Relaxed point defects in MgHg3Te4 (P-43m)

Each is one defect in a periodic cell, named by the atoms that it adds and removes. Nearby atoms may have rearranged, and its site needn't be the most stable one. Unless it was free, the lattice is the bulk crystal's, which may come from another functional.

One interstitial F atom (FHg24Mg8Te32), relaxed in r2SCAN+rVV10 with the lattice free:
65
Lattice="12.9994 -0.034 -0.0341 -0.0341 12.9994 -0.0341 12.9313 12.9314 12.9313" pbc="T T T"
Mg 12.989 -0.03 -0.033
Hg 9.729 3.183 0.009
Hg 3.263 3.278 0.033
Mg 6.48 6.496 -0.033
Hg 3.168 9.744 0.009
Te 11.348 11.363 1.546
Te 8.045 1.594 1.591
Te 14.601 1.582 1.58
Te 4.898 4.913 1.609
Te 11.407 4.851 1.557
Te 14.578 8.026 1.557
Te 8.088 8.103 1.602
Te 4.836 11.422 1.557
Hg 12.996 9.71 3.146
Hg 9.695 13.011 3.146
Hg 13.02 3.244 3.241
Hg 9.823 6.516 3.183
Hg 6.501 9.838 3.183
Hg 16.229 13.001 3.207
Hg 6.504 3.34 3.337
Hg 16.324 6.485 3.303
Te 17.845 8.271 4.824
Te 14.544 11.388 4.814
Te 11.373 14.559 4.814
Te 17.864 14.578 4.842
Te 8.29 4.861 4.858
Te 14.597 4.879 4.876
Te 11.388 8.133 4.868
Te 8.117 11.403 4.868
F 17.997 4.978 4.975
Mg 19.064 6.045 6.042
Mg 19.446 12.936 6.425
Hg 16.29 16.305 6.448
Mg 12.955 6.462 6.459
Hg 9.581 9.596 6.512
Hg 16.17 9.804 6.479
Mg 12.899 12.914 6.454
Hg 9.789 16.185 6.479
Te 20.852 7.834 7.831
Te 11.278 11.293 8.045
Te 14.544 14.559 7.989
Te 21.053 14.57 8.032
Te 14.589 8.069 8.066
Te 17.855 11.369 8.096
Te 11.354 17.87 8.096
Te 17.811 17.827 8.234
Hg 22.546 19.481 9.525
Hg 19.5 9.562 9.559
Hg 22.668 12.91 9.646
Hg 12.929 9.683 9.68
Hg 16.133 12.977 9.673
Hg 12.962 16.148 9.673
Hg 19.466 16.151 9.767
Hg 16.136 19.481 9.767
Te 24.243 21.013 11.222
Te 14.533 11.329 11.326
Te 21.032 11.259 11.256
Te 24.314 14.514 11.292
Te 21.083 17.836 11.332
Te 17.821 21.098 11.332
Te 17.801 14.525 11.351
Te 14.51 17.816 11.351
Mg 25.865 19.422 12.843
Mg 19.441 12.88 12.877
Hg 22.634 22.649 12.873
